Relaxed point defects in Li2Zn2W2O9 (P-3c1)

Each is one defect in a periodic cell, named by the atoms that it adds and removes. Nearby atoms may have rearranged, and its site needn't be the most stable one. Unless it was free, the lattice is the bulk crystal's, which may come from another functional.

Li in place of one W atom (Li17O72W15Zn16, charge -4, atomic moments summing to 0.9 μB), loosely relaxed in r2SCAN:
120
Lattice="10.2738 0 0 5.1369 8.8974 0 0 0 14.131" pbc="T T T"
Li 5.114 2.956 0.173
Li 7.667 7.41 0.412
Li 12.917 7.444 0.426
Li 10.259 2.989 0.457
O 8.467 0.143 1.071
O 5.896 1.397 1.124
O 0.967 1.586 1.098
O 3.357 3.075 1.122
O 6.102 4.383 1.133
O 5.96 7.214 1.069
Li 5.244 8.86 1.1
O 3.451 0.088 1.297
O 8.468 2.975 1.316
O 11.233 4.619 1.265
O 3.467 5.846 1.294
O 8.61 5.769 1.261
O 10.959 7.462 1.252
W 5.106 0.064 1.987
W 2.616 4.435 1.992
W 7.648 4.416 1.998
Zn 8.21 1.075 2.659
Zn 1.924 1.274 2.666
Zn 5.262 6.603 2.665
Zn 10.268 5.931 2.756
O 6.6 0.083 3.48
O 1.895 3.146 3.497
O 6.91 5.674 3.508
O 4.39 1.23 3.569
O 7.018 3.19 3.578
O 3.992 4.476 3.565
O 9.14 4.494 3.585
O 12.083 5.67 3.583
O 9.595 7.635 3.575
O 6.658 8.771 3.834
O 9.6 1.384 3.869
Zn 5.138 2.97 3.907
O 14.537 7.618 3.871
Zn 10.315 3.075 4.277
Zn 7.775 7.326 4.285
Zn 12.716 7.403 4.262
W 5.148 0.069 5.087
W 2.62 4.409 5.093
W 7.649 4.427 5.097
W 15.407 8.896 5.18
O 11.203 4.282 5.78
O 8.388 5.955 5.78
O 11.24 7.56 5.764
O 5.911 1.485 5.867
O 3.476 3.038 5.861
O 6.039 4.374 5.876
O 11.016 1.437 6.033
O 8.56 3.162 5.959
O 13.533 5.823 5.962
O 6.031 7.54 6.027
O 8.74 8.81 5.955
O 13.802 8.811 6.051
Li 10.275 5.93 6.689
Li 2.534 1.453 6.767
Li 7.754 1.468 6.769
Li 5.133 5.984 6.759
Li 5.14 2.968 7.109
Li 10.306 2.898 7.165
Li 7.637 7.422 7.169
Li 12.89 7.468 7.171
O 6.769 0.104 8.31
O 4.22 1.359 8.332
O 1.852 2.981 8.306
O 6.993 2.968 8.331
O 4.211 4.562 8.332
O 9.354 4.566 8.296
O 6.804 5.805 8.314
O 11.922 5.812 8.296
O 9.56 7.412 8.291
O 1.659 0.109 8.359
O 9.356 1.373 8.362
O 4.417 7.404 8.36
W 7.721 4.449 9.032
W 12.837 4.453 9.03
W 5.143 8.894 9.045
W 10.274 8.882 9.031
Zn 2.574 1.479 9.808
Zn 7.706 1.482 9.806
Zn 5.137 5.924 9.805
Zn 10.278 5.927 9.779
O 0.735 1.25 10.591
O 5.856 1.252 10.579
O 3.302 3.192 10.577
O 8.461 3.19 10.594
O 6.263 4.439 10.578
O 11.395 4.455 10.583
O 8.446 5.696 10.589
O 13.555 5.717 10.594
O 5.865 7.629 10.596
O 10.993 7.629 10.586
O 8.817 8.871 10.593
O 13.958 8.896 10.586
Zn 5.142 2.964 11.344
Zn 10.308 2.954 11.429
Zn 7.688 7.389 11.431
Zn 12.833 7.436 11.427
W 7.736 4.409 12.145
W 2.591 4.479 12.144
W 10.235 8.893 12.145
W 15.405 8.89 12.143
O 4.387 1.481 12.849
O 9.542 1.475 12.832
O 6.799 3.055 12.85
O 11.948 3.1 12.816
O 6.995 5.89 12.817
O 11.884 8.792 12.823
O 4.23 4.347 12.856
O 9.355 4.33 12.913
O 12.119 5.927 12.894
O 9.349 7.527 12.901
O 14.485 7.529 12.851
O 6.767 8.784 12.868
Li 7.707 1.43 14.045
Li 2.461 1.518 14.039
Li 10.276 5.948 14.041
Li 5.235 5.92 14.059

Zn in place of one O atom (Li16O71W16Zn17, charge +2), loosely relaxed in r2SCAN:
120
Lattice="10.2738 0 0 5.1369 8.8974 0 0 0 14.131" pbc="T T T"
Li 5.117 2.986 0.119
Li 10.298 3.038 0.108
Li 12.85 7.36 0.188
O 3.311 2.99 1.097
O 8.439 3.04 1.146
O 8.587 0.174 1.243
O 0.874 1.406 1.173
O 6.041 1.4 1.217
O 6.068 4.585 1.231
O 8.643 8.889 1.186
O 11.21 4.563 1.253
O 3.505 5.78 1.315
O 8.533 5.932 1.339
O 11.027 7.453 1.285
O 5.938 7.511 1.356
W 5.15 0.046 1.949
W 10.225 0.134 1.951
W 2.588 4.345 1.957
W 7.685 4.418 1.959
Zn 7.663 7.54 2.391
Zn 10.323 5.907 2.715
Zn 7.657 1.496 2.773
Zn 5.073 5.915 2.767
Zn 2.34 1.192 3.403
O 4.358 1.217 3.517
O 9.543 1.289 3.505
O 1.873 3.12 3.511
O 6.949 3.233 3.478
O 4.005 4.415 3.533
O 9.12 4.451 3.516
O 6.957 5.819 3.548
O 9.483 7.607 3.521
O 14.713 7.705 3.543
O 11.703 8.893 3.522
O 12.105 5.659 3.56
Zn 12.802 7.364 4.245
Zn 5.1 2.952 4.327
Zn 10.295 3.026 4.327
Zn 7.67 7.395 4.851
W 7.716 4.434 5.078
W 12.847 4.461 5.093
W 10.287 8.894 5.082
W 15.291 8.887 5.084
O 11.051 1.438 5.667
O 5.865 1.47 5.786
O 3.49 3.081 5.801
O 8.605 3.063 5.79
O 6.074 4.322 5.776
O 11.205 4.295 5.815
O 13.557 5.932 5.828
O 11.188 7.529 5.796
O 5.963 7.551 5.84
O 8.436 5.874 5.896
O 8.646 8.824 5.853
O 13.71 8.856 5.86
Li 2.577 1.505 6.918
Li 7.673 1.522 6.944
Li 5.108 5.91 6.918
Li 10.297 5.915 6.911
Li 5.113 2.982 7.327
Li 12.834 7.403 7.349
Li 10.288 3.003 7.357
Li 7.734 7.419 7.655
O 1.636 0.12 8.309
O 6.793 0.133 8.282
O 4.238 1.367 8.285
O 9.368 1.381 8.28
O 1.861 2.977 8.287
O 6.98 2.978 8.269
O 4.202 4.576 8.28
O 9.335 4.562 8.29
O 6.784 5.811 8.324
O 11.921 5.803 8.285
O 4.415 7.444 8.292
O 9.581 7.432 8.318
W 5.167 0.026 9.029
W 10.261 0.02 9.03
W 7.706 4.43 9.028
W 2.572 4.452 9.026
Zn 5.137 5.931 9.847
Zn 10.289 5.943 9.847
Zn 2.569 1.496 9.857
Zn 7.718 1.485 9.885
O 3.704 0.02 10.579
O 8.837 -0.001 10.592
O 5.869 1.264 10.584
O 10.998 1.259 10.583
O 3.301 3.204 10.579
O 8.437 3.202 10.58
O 6.268 4.45 10.586
O 11.403 4.458 10.585
O 8.441 5.705 10.583
O 13.567 5.714 10.58
O 5.858 7.644 10.589
O 11.018 7.658 10.581
Zn 7.716 7.429 11.19
Zn 5.14 2.971 11.341
Zn 10.281 2.972 11.331
Zn 12.853 7.418 11.352
W 2.577 4.457 12.136
W 7.706 4.469 12.144
W 10.292 8.895 12.142
W 0.019 0.004 12.154
O 4.432 1.462 12.88
O 9.567 1.486 12.867
O 6.799 3.1 12.87
O 11.919 3.113 12.868
O 4.217 4.329 12.861
O 9.339 4.362 12.885
O 6.974 5.927 12.887
O 12.159 5.938 12.889
O 9.392 7.514 12.858
O 14.525 7.556 12.925
O 6.793 8.803 12.876
O 11.923 8.788 12.882
Li 7.727 1.504 13.805
Li 5.101 5.88 13.842
Li 10.331 5.939 13.821
Li 7.754 7.428 13.918
Li 2.59 1.526 13.954

Zn in place of one O atom (Li16O71W16Zn17, charge +4), loosely relaxed in r2SCAN:
120
Lattice="10.2738 0 0 5.1369 8.8974 0 0 0 14.131" pbc="T T T"
Li 12.852 7.403 0.023
Li 5.151 3.013 0.076
Li 10.321 3.089 0.051
O 8.656 0.084 1.023
O 6.129 1.369 1.249
O 8.478 2.927 1.169
O 3.364 3.11 1.172
O 11.268 4.645 1.224
O 11.037 7.444 1.215
O 3.508 0.061 1.337
O 6.139 4.58 1.288
O 8.673 5.788 1.331
O 3.586 5.934 1.284
O 6.076 7.557 1.357
O 0.981 1.401 1.468
W 10.156 0.065 1.91
W 12.902 4.57 1.949
W 5.256 0.001 1.972
W 7.763 4.319 1.974
Zn 7.821 7.324 2.278
Zn 2.752 1.704 2.472
Zn 5.205 5.851 2.774
Zn 10.307 5.864 2.814
Zn 7.623 1.476 2.866
O 9.51 1.169 3.492
O 4.405 1.276 3.51
O 1.894 3.218 3.484
O 6.969 3.216 3.504
O 4.032 4.474 3.536
O 12.127 5.736 3.528
O 9.426 7.6 3.498
O 4.846 7.76 3.508
O 9.157 4.352 3.551
O 7.056 5.849 3.577
O 11.673 8.837 3.553
Zn 10.365 2.913 4.296
Zn 5.105 2.999 4.378
Zn 12.562 7.316 4.617
Zn 7.65 7.22 4.98
W 4.979 0.05 5.079
W 7.773 4.333 5.123
W 2.565 4.397 5.082
W 15.172 8.815 5.158
O 10.977 1.363 5.602
O 5.77 1.443 5.838
O 8.598 2.941 5.833
O 3.499 3.076 5.835
O 6.103 4.289 5.766
O 11.196 4.252 5.786
O 13.512 5.919 5.796
O 10.954 7.534 5.809
O 8.461 8.826 5.787
O 5.897 7.51 5.875
O 13.555 8.746 5.872
O 8.496 5.758 5.958
Li 2.525 1.486 6.961
Li 7.612 1.488 7.019
Li 5.092 5.856 6.96
Li 10.278 5.918 6.972
Li 5.09 2.963 7.395
Li 10.234 3.016 7.408
Li 12.83 7.401 7.578
Li 7.695 7.412 7.792
O 9.346 1.363 8.226
O 1.617 0.131 8.304
O 6.762 0.113 8.298
O 4.196 1.353 8.286
O 1.83 2.976 8.264
O 6.959 2.96 8.301
O 9.315 4.543 8.321
O 4.179 4.565 8.274
O 6.759 5.795 8.337
O 11.898 5.8 8.293
O 4.403 7.44 8.309
O 9.542 7.425 8.36
W 5.137 0.03 9.044
W 10.24 0.036 9.022
W 12.825 4.435 9.018
W 7.684 4.417 9.052
Zn 2.557 1.502 9.857
Zn 7.683 1.503 9.929
Zn 5.126 5.937 9.857
Zn 10.276 5.942 9.858
O 3.683 0.031 10.609
O 8.822 0.029 10.578
O 5.837 1.274 10.581
O 10.979 1.278 10.563
O 3.283 3.211 10.573
O 8.418 3.207 10.611
O 6.256 4.463 10.611
O 11.394 4.464 10.585
O 8.434 5.704 10.596
O 13.554 5.721 10.57
O 5.847 7.662 10.585
O 10.991 7.665 10.604
Zn 7.701 7.423 11.123
Zn 5.126 2.987 11.33
Zn 10.269 2.994 11.32
Zn 12.848 7.434 11.292
W 10.288 0.035 12.13
W 12.841 4.49 12.125
W 5.151 0.002 12.154
W 7.701 4.489 12.166
O 4.453 1.496 12.887
O 9.57 1.511 12.863
O 6.793 3.132 12.911
O 11.913 3.136 12.871
O 4.202 4.35 12.857
O 9.333 4.377 12.907
O 6.973 5.96 12.898
O 12.149 5.962 12.883
O 9.385 7.559 12.923
O 14.535 7.566 12.877
O 11.929 8.804 12.869
O 6.782 8.877 12.877
Li 2.619 1.576 13.559
Li 7.72 1.514 13.733
Li 5.114 5.929 13.72
Li 10.313 5.95 13.82
Li 7.688 7.504 13.838

Zn in place of one O atom (Li16O71W16Zn17, charge +3, atomic moments summing to 0.6 μB), loosely relaxed in r2SCAN:
120
Lattice="10.2738 0 0 5.1369 8.8974 0 0 0 14.131" pbc="T T T"
Li 5.133 2.992 0.099
Li 10.297 3.037 0.093
Li 12.851 7.394 0.075
O 8.614 0.126 1.16
O 6.069 1.383 1.189
O 3.292 3.021 1.198
O 8.446 2.972 1.185
O 11.214 4.617 1.222
O 3.524 5.856 1.242
O 11.011 7.447 1.225
O 3.484 0.054 1.312
O 6.084 4.565 1.263
O 8.579 5.863 1.332
O 0.957 1.363 1.398
O 5.981 7.485 1.434
W 12.852 4.505 1.944
W 5.227 0.028 1.955
W 10.163 0.059 1.998
W 7.704 4.37 1.974
Zn 7.748 7.418 2.354
Zn 2.647 1.62 2.594
Zn 7.65 1.506 2.828
Zn 5.128 5.893 2.802
Zn 10.29 5.885 2.797
O 9.526 1.235 3.523
O 4.399 1.254 3.509
O 1.853 3.206 3.505
O 6.947 3.224 3.503
O 9.132 4.4 3.538
O 4.005 4.45 3.521
O 12.113 5.709 3.513
O 9.446 7.604 3.517
O 14.708 7.687 3.543
O 11.694 8.873 3.503
O 7 5.811 3.566
Zn 10.326 2.964 4.345
Zn 5.095 2.984 4.355
Zn 12.759 7.365 4.387
Zn 7.679 7.33 4.9
W 5.076 0.035 5.078
W 2.561 4.432 5.083
W 7.739 4.395 5.107
W 15.269 8.858 5.123
O 11.013 1.413 5.676
O 5.835 1.469 5.805
O 8.603 3.016 5.817
O 3.493 3.095 5.823
O 6.084 4.316 5.781
O 11.196 4.3 5.807
O 13.527 5.938 5.789
O 5.952 7.514 5.84
O 11.12 7.55 5.764
O 8.467 5.831 5.923
O 8.588 8.82 5.854
O 13.661 8.822 5.871
Li 2.562 1.497 6.916
Li 5.1 5.882 6.929
Li 10.288 5.923 6.926
Li 7.662 1.502 6.965
Li 5.115 2.971 7.362
Li 10.267 3.009 7.407
Li 12.83 7.41 7.405
Li 7.719 7.417 7.706
O 1.629 0.126 8.322
O 6.784 0.13 8.29
O 4.223 1.363 8.29
O 9.361 1.378 8.282
O 1.853 2.978 8.286
O 6.976 2.973 8.281
O 4.198 4.576 8.276
O 9.332 4.557 8.313
O 6.78 5.808 8.336
O 11.916 5.806 8.289
O 4.413 7.444 8.3
O 9.57 7.431 8.325
W 5.158 0.024 9.033
W 10.252 0.022 9.041
W 7.698 4.424 9.043
W 2.57 4.452 9.022
Zn 2.564 1.499 9.837
Zn 10.286 5.937 9.844
Zn 7.707 1.485 9.893
Zn 5.135 5.934 9.85
O 3.698 0.026 10.591
O 8.835 0.009 10.601
O 5.859 1.264 10.589
O 10.997 1.26 10.596
O 3.295 3.203 10.581
O 8.428 3.198 10.597
O 6.265 4.456 10.597
O 11.401 4.453 10.589
O 8.442 5.698 10.599
O 13.566 5.709 10.578
O 5.855 7.648 10.6
O 11.003 7.656 10.585
Zn 7.715 7.423 11.152
Zn 5.138 2.976 11.328
Zn 10.274 2.974 11.322
Zn 12.848 7.419 11.315
W 12.844 4.457 12.133
W 10.289 8.895 12.145
W 0.024 0.014 12.162
W 7.703 4.47 12.157
O 4.436 1.464 12.898
O 9.577 1.488 12.894
O 6.789 3.105 12.883
O 11.915 3.115 12.888
O 4.205 4.321 12.869
O 9.332 4.356 12.905
O 6.969 5.929 12.901
O 12.156 5.942 12.875
O 9.386 7.528 12.877
O 14.531 7.555 12.913
O 6.791 8.824 12.906
O 11.926 8.783 12.873
Li 2.608 1.549 13.733
Li 7.71 1.503 13.769
Li 5.098 5.889 13.776
Li 10.328 5.927 13.811
Li 7.739 7.431 13.883

Zn in place of one O atom (Li16O71W16Zn17, charge +1, atomic moments summing to 0.9 μB), loosely relaxed in r2SCAN:
120
Lattice="10.2738 0 0 5.1369 8.8974 0 0 0 14.131" pbc="T T T"
Li 5.125 2.974 0.144
Li 10.297 3.016 0.166
Li 12.865 7.386 0.246
O 3.315 2.986 1.094
O 0.898 1.418 1.22
O 6.02 1.4 1.218
O 8.423 3.051 1.165
O 6.054 4.585 1.213
O 8.649 8.864 1.184
O 8.581 0.191 1.277
O 11.203 4.55 1.262
O 3.483 5.767 1.305
O 8.526 5.947 1.339
O 11.035 7.444 1.267
O 5.919 7.478 1.359
W 5.155 0.028 1.957
W 10.24 0.137 2.001
W 2.585 4.328 1.96
W 7.665 4.44 1.964
Zn 7.635 7.57 2.419
Zn 10.321 5.899 2.728
Zn 7.643 1.512 2.76
Zn 5.058 5.92 2.755
O 6.581 0.008 3.519
Zn 2.33 1.16 3.467
O 4.346 1.206 3.517
O 9.468 1.339 3.505
O 1.872 3.11 3.517
O 6.936 3.24 3.484
O 4.005 4.405 3.53
O 9.117 4.468 3.515
O 6.944 5.79 3.539
O 9.56 7.608 3.528
O 14.671 7.659 3.538
O 12.111 5.652 3.566
Zn 12.806 7.379 4.233
Zn 5.102 2.929 4.303
Zn 10.267 3.022 4.299
Zn 7.625 7.463 4.819
W 15.329 8.891 5.02
W 7.694 4.462 5.073
W 12.843 4.457 5.096
W 10.304 8.875 5.078
O 11.09 1.444 5.637
O 5.872 1.477 5.762
O 3.49 3.075 5.802
O 8.606 3.102 5.789
O 6.065 4.334 5.797
O 11.2 4.297 5.818
O 13.555 5.915 5.845
O 11.205 7.523 5.823
O 13.722 8.867 5.795
O 8.412 5.921 5.869
O 5.941 7.539 5.864
O 8.673 8.82 5.874
Li 2.586 1.5 6.891
Li 7.691 1.516 6.869
Li 5.111 5.918 6.886
Li 10.284 5.918 6.873
Li 5.124 2.98 7.28
Li 10.285 3.008 7.311
Li 12.847 7.416 7.291
Li 7.727 7.411 7.595
O 1.643 0.118 8.312
O 6.794 0.133 8.276
O 4.242 1.371 8.287
O 9.376 1.382 8.272
O 1.861 2.978 8.287
O 6.991 2.975 8.27
O 4.207 4.576 8.288
O 9.34 4.568 8.288
O 6.79 5.81 8.329
O 11.926 5.806 8.291
O 4.415 7.446 8.295
O 9.576 7.433 8.321
W 5.17 0.026 9.024
W 10.265 0.02 9.025
W 7.711 4.429 9.028
W 2.575 4.453 9.026
Zn 2.572 1.495 9.844
Zn 5.139 5.931 9.839
Zn 10.293 5.944 9.836
Zn 7.721 1.486 9.861
O 3.706 0.02 10.577
O 8.839 0.004 10.589
O 0.728 1.259 10.585
O 5.873 1.265 10.581
O 3.303 3.201 10.581
O 8.446 3.199 10.58
O 6.271 4.448 10.585
O 11.404 4.456 10.587
O 8.447 5.703 10.585
O 13.569 5.713 10.583
O 5.86 7.643 10.588
O 11.023 7.657 10.579
Zn 7.718 7.426 11.206
Zn 5.142 2.972 11.35
Zn 10.288 2.97 11.354
Zn 12.857 7.42 11.365
W 2.578 4.457 12.142
W 7.713 4.463 12.145
W 10.293 8.895 12.14
W 0.02 0.003 12.157
O 4.433 1.462 12.875
O 9.572 1.483 12.872
O 6.803 3.095 12.868
O 11.922 3.11 12.871
O 4.22 4.333 12.86
O 9.342 4.359 12.892
O 6.979 5.924 12.879
O 12.155 5.936 12.891
O 9.387 7.515 12.85
O 14.519 7.552 12.914
O 6.794 8.793 12.877
O 11.924 8.788 12.879
Li 7.729 1.49 13.869
Li 5.104 5.892 13.884
Li 10.332 5.942 13.863
Li 2.582 1.503 14.007
Li 7.753 7.418 13.955

Zn in place of one Li atom (Li15O72W16Zn17, charge +1), relaxed in r2SCAN:
120
Lattice="10.2738 0 0 5.1369 8.8974 0 0 0 14.131" pbc="T T T"
Li 5.15 2.953 0.199
Zn 10.276 2.963 0.177
Li 7.708 7.428 0.199
Li 12.832 7.411 0.202
O 3.503 0.132 1.24
O 8.634 0.114 1.242
O 6.073 1.347 1.242
O 0.87 1.398 1.211
O 8.481 2.996 1.21
O 11.2 4.499 1.212
O 6.087 4.566 1.222
O 3.479 5.795 1.226
O 8.628 5.812 1.246
O 5.85 7.437 1.225
O 10.976 7.411 1.243
O 3.294 2.969 1.25
W 2.579 4.443 1.973
W 7.706 4.459 1.971
W 10.274 8.896 1.974
W 15.401 8.891 1.971
Zn 2.588 1.482 2.801
Zn 7.695 1.466 2.808
Zn 5.137 5.93 2.805
Zn 10.267 5.944 2.809
O 1.443 0.012 3.507
O 4.43 1.262 3.532
O 9.544 1.259 3.532
O 1.846 3.19 3.534
O 6.995 3.194 3.505
O 4.016 4.44 3.518
O 9.158 4.45 3.532
O 6.989 5.708 3.516
O 12.113 5.695 3.509
O 14.684 7.648 3.515
O 9.537 7.654 3.533
O 11.719 8.876 3.534
Zn 5.149 2.969 4.306
Zn 10.275 2.965 4.304
Zn 7.697 7.423 4.303
Zn 12.842 7.402 4.307
W 10.27 0.009 5.087
W 2.564 4.438 5.089
W 7.716 4.449 5.086
W 10.274 8.896 5.097
O 5.855 1.473 5.825
O 10.991 1.474 5.826
O 3.487 3.093 5.829
O 8.624 3.089 5.821
O 6.07 4.328 5.795
O 11.208 4.332 5.828
O 8.419 5.919 5.829
O 13.556 5.925 5.797
O 6.059 7.54 5.794
O 11.191 7.537 5.826
O 8.638 8.782 5.826
O 13.78 8.779 5.828
Li 5.138 5.931 6.84
Li 2.571 1.479 6.855
Li 7.703 1.481 6.854
Li 10.275 5.933 6.856
Li 5.139 2.959 7.281
Li 10.275 2.964 7.286
Li 7.711 7.418 7.279
Li 12.838 7.415 7.282
O 1.633 0.112 8.307
O 6.774 0.119 8.305
O 4.216 1.355 8.307
O 9.359 1.355 8.318
O 1.854 2.976 8.315
O 6.988 2.978 8.304
O 4.21 4.564 8.31
O 9.339 4.562 8.314
O 6.786 5.81 8.308
O 11.931 5.805 8.31
O 4.419 7.418 8.308
O 9.562 7.419 8.304
W 2.578 4.45 9.041
W 7.7 4.452 9.038
W 5.138 8.887 9.041
W 10.275 8.895 9.036
Zn 2.576 1.478 9.822
Zn 7.7 1.476 9.818
Zn 5.137 5.93 9.838
Zn 10.274 5.937 9.82
O 8.835 0.011 10.612
O 0.735 1.247 10.607
O 5.861 1.252 10.597
O 3.282 3.19 10.611
O 8.42 3.182 10.602
O 6.262 4.449 10.609
O 11.396 4.461 10.605
O 3.293 5.699 10.612
O 8.438 5.689 10.609
O 5.863 7.641 10.611
O 11.001 7.64 10.597
O 8.828 8.895 10.597
Zn 10.274 2.966 11.21
Zn 5.132 2.963 11.338
Zn 7.712 7.408 11.337
Zn 12.845 7.419 11.338
W 0.004 0.001 12.165
W 7.708 4.441 12.162
W 12.839 4.448 12.165
W 10.277 8.896 12.152
O 4.438 1.479 12.888
O 9.566 1.487 12.928
O 6.793 3.094 12.901
O 11.907 3.088 12.927
O 4.193 4.328 12.899
O 9.351 4.309 12.924
O 7.001 5.913 12.894
O 12.126 5.913 12.903
O 9.343 7.55 12.889
O 14.496 7.547 12.896
O 6.765 8.782 12.905
O 11.907 8.76 12.892
Li 7.655 1.436 13.92
Li 2.637 1.451 13.907
Li 5.137 5.928 13.914
Li 10.266 6.013 13.923

Zn in place of one W atom (Li16O72W15Zn17, charge -4), relaxed in r2SCAN:
120
Lattice="10.2738 0 0 5.1369 8.8974 0 0 0 14.131" pbc="T T T"
Li 5.136 2.967 0.16
Li 10.351 2.858 0.516
Li 7.574 7.403 0.521
Li 12.899 7.536 0.522
O 5.89 1.394 1.12
O 3.396 3.096 1.124
O 6.122 4.404 1.122
O 3.495 0.023 1.235
O 8.399 0.199 1.231
O 1.107 1.526 1.231
O 8.509 3.017 1.233
O 3.409 5.86 1.234
O 5.903 7.175 1.223
O 11.219 4.583 1.268
O 8.628 5.79 1.271
O 10.971 7.426 1.263
Zn 0 0.002 1.5
W 5.126 0.041 1.967
W 2.612 4.438 1.967
W 7.677 4.416 1.969
Zn 2.285 1.331 2.723
Zn 7.979 1.315 2.723
Zn 5.151 6.262 2.721
Zn 10.273 5.93 2.767
O 6.514 0.073 3.515
O 4.304 1.25 3.515
O 7.042 3.101 3.515
O 1.944 3.215 3.518
O 4.063 4.545 3.515
O 6.95 5.605 3.52
O 9.18 4.441 3.581
O 12.107 5.726 3.58
O 9.534 7.622 3.579
O 9.568 1.352 3.792
O 14.589 7.606 3.797
O 6.658 8.829 3.789
Zn 5.137 2.966 4.047
Zn 10.375 2.992 4.243
Zn 7.68 7.315 4.244
Zn 12.766 7.485 4.245
W 0 0 5.093
W 5.089 0.023 5.08
W 7.711 4.398 5.082
W 2.611 4.477 5.083
O 5.85 1.485 5.8
O 3.499 3.086 5.8
O 6.064 4.323 5.803
O 11.231 4.33 5.806
O 8.408 5.905 5.805
O 11.184 7.56 5.8
O 8.578 3.101 5.941
O 13.574 5.874 5.945
O 8.672 8.818 5.944
O 10.988 1.465 5.969
O 6.05 7.545 5.967
O 13.786 8.784 5.971
Li 7.747 1.424 6.734
Li 2.495 1.476 6.733
Li 5.168 5.996 6.731
Li 10.274 5.931 6.756
Li 5.138 2.966 7.107
Li 10.288 2.886 7.157
Li 7.629 7.443 7.159
Li 12.908 7.468 7.16
O 6.772 0.117 8.29
O 4.229 1.363 8.313
O 1.856 2.974 8.289
O 6.982 2.978 8.309
O 4.207 4.554 8.311
O 9.346 4.572 8.284
O 6.789 5.805 8.293
O 11.917 5.806 8.288
O 9.565 7.416 8.282
O 1.648 0.121 8.359
O 9.347 1.364 8.362
O 4.422 7.41 8.358
W 12.837 4.449 9.019
W 7.712 4.453 9.019
W 10.278 8.889 9.019
W 5.139 8.895 9.063
Zn 2.57 1.475 9.795
Zn 7.71 1.484 9.796
Zn 5.134 5.932 9.796
Zn 10.275 5.93 9.791
O 8.824 0.001 10.609
O 0.728 1.257 10.611
O 5.864 1.257 10.569
O 3.297 3.186 10.568
O 8.447 3.194 10.575
O 6.255 4.448 10.568
O 11.39 4.442 10.568
O 8.429 5.711 10.569
O 13.557 5.712 10.576
O 5.865 7.635 10.611
O 11.01 7.636 10.568
O 8.825 8.881 10.574
Zn 5.138 2.965 11.36
Zn 10.28 2.965 11.441
Zn 7.706 7.41 11.442
Zn 12.841 7.417 11.442
W 7.714 4.436 12.13
W 2.577 4.457 12.131
W 10.263 8.897 12.13
W 5.139 8.896 12.172
O 4.399 1.479 12.836
O 6.795 3.068 12.838
O 11.94 3.091 12.834
O 4.221 4.346 12.839
O 6.983 5.907 12.832
O 11.9 8.794 12.834
O 9.562 1.482 12.878
O 9.349 4.357 12.858
O 12.102 5.916 12.854
O 9.374 7.52 12.854
O 14.484 7.537 12.878
O 6.779 8.773 12.881
Li 10.276 5.932 14.027
Li 7.775 1.416 14.07
Li 2.477 1.456 14.076
Li 5.16 6.023 14.071

Zn in place of one W atom (Li16O72W15Zn17, charge -3, atomic moments summing to 0.9 μB), relaxed in r2SCAN:
120
Lattice="10.2738 0 0 5.1369 8.8974 0 0 0 14.131" pbc="T T T"
Li 5.119 2.971 0.159
Li 7.619 7.388 0.429
Li 12.904 7.53 0.436
Li 10.322 2.901 0.454
O 5.909 1.397 1.128
O 3.338 3.061 1.125
O 6.106 4.438 1.134
O 3.475 0.052 1.246
O 8.456 0.26 1.224
O 1.027 1.491 1.238
O 8.487 3.017 1.238
O 3.453 5.853 1.24
O 11.225 4.596 1.254
O 8.624 5.799 1.262
O 5.912 7.202 1.255
O 10.989 7.454 1.253
Zn 5.125 8.846 1.591
W 5.118 0.051 1.967
W 2.608 4.445 1.965
W 7.671 4.431 1.968
Zn 2.288 1.336 2.735
Zn 7.951 1.355 2.767
Zn 10.273 5.934 2.764
Zn 5.148 6.206 2.77
O 6.537 0.075 3.493
O 4.32 1.25 3.518
O 7.035 3.117 3.516
O 1.936 3.2 3.493
O 4.061 4.525 3.511
O 6.951 5.62 3.519
O 9.172 4.45 3.567
O 12.112 5.713 3.563
O 9.549 7.629 3.563
O 14.579 7.631 3.737
O 9.591 1.353 3.755
O 6.657 8.809 3.751
Zn 5.142 2.962 4.105
Zn 10.361 3.002 4.265
Zn 7.7 7.325 4.283
Zn 12.771 7.471 4.274
W 0.002 -0.001 5.084
W 5.098 0.023 5.071
W 7.713 4.4 5.078
W 2.612 4.468 5.071
O 5.856 1.486 5.792
O 3.503 3.081 5.791
O 6.067 4.319 5.8
O 11.229 4.314 5.787
O 8.41 5.911 5.796
O 11.201 7.559 5.778
O 8.591 3.103 5.928
O 13.566 5.872 5.926
O 6.041 7.536 5.941
O 8.682 8.804 5.932
O 13.791 8.787 5.949
O 11 1.453 5.95
Li 7.74 1.43 6.763
Li 2.513 1.477 6.763
Li 10.278 5.929 6.779
Li 5.168 5.979 6.76
Li 5.141 2.964 7.136
Li 10.293 2.878 7.18
Li 7.623 7.438 7.183
Li 12.912 7.468 7.184
O 6.771 0.114 8.291
O 4.226 1.359 8.306
O 1.857 2.974 8.29
O 6.988 2.974 8.305
O 4.206 4.556 8.305
O 9.346 4.568 8.286
O 6.791 5.802 8.295
O 11.92 5.805 8.284
O 9.564 7.415 8.283
O 1.646 0.116 8.355
O 9.35 1.36 8.36
O 4.422 7.411 8.355
W 7.714 4.448 9.022
W 12.839 4.45 9.02
W 10.275 8.888 9.02
W 5.14 8.893 9.065
Zn 2.568 1.477 9.809
Zn 7.71 1.48 9.811
Zn 5.136 5.931 9.809
Zn 10.275 5.929 9.806
O 0.728 1.253 10.617
O 5.863 1.254 10.575
O 3.296 3.187 10.575
O 8.445 3.193 10.582
O 6.257 4.447 10.576
O 11.392 4.443 10.575
O 8.43 5.706 10.579
O 13.559 5.708 10.581
O 5.864 7.633 10.62
O 11.006 7.636 10.577
O 8.824 8.883 10.58
O 13.96 8.892 10.617
Zn 5.139 2.964 11.343
Zn 10.282 2.964 11.424
Zn 7.705 7.408 11.425
Zn 12.838 7.415 11.426
W 5.126 0 12.137
W 7.714 4.436 12.137
W 2.576 4.453 12.136
W 15.408 8.894 12.175
O 4.398 1.475 12.845
O 6.795 3.071 12.849
O 11.935 3.092 12.85
O 6.986 5.908 12.85
O 9.558 1.477 12.886
O 4.216 4.345 12.852
O 9.346 4.346 12.872
O 12.11 5.918 12.861
O 9.367 7.526 12.868
O 14.486 7.542 12.909
O 6.769 8.771 12.899
O 11.9 8.794 12.852
Li 2.466 1.45 14.036
Li 7.734 1.469 14.026
Li 10.28 5.943 13.983
Li 5.18 5.985 14.03
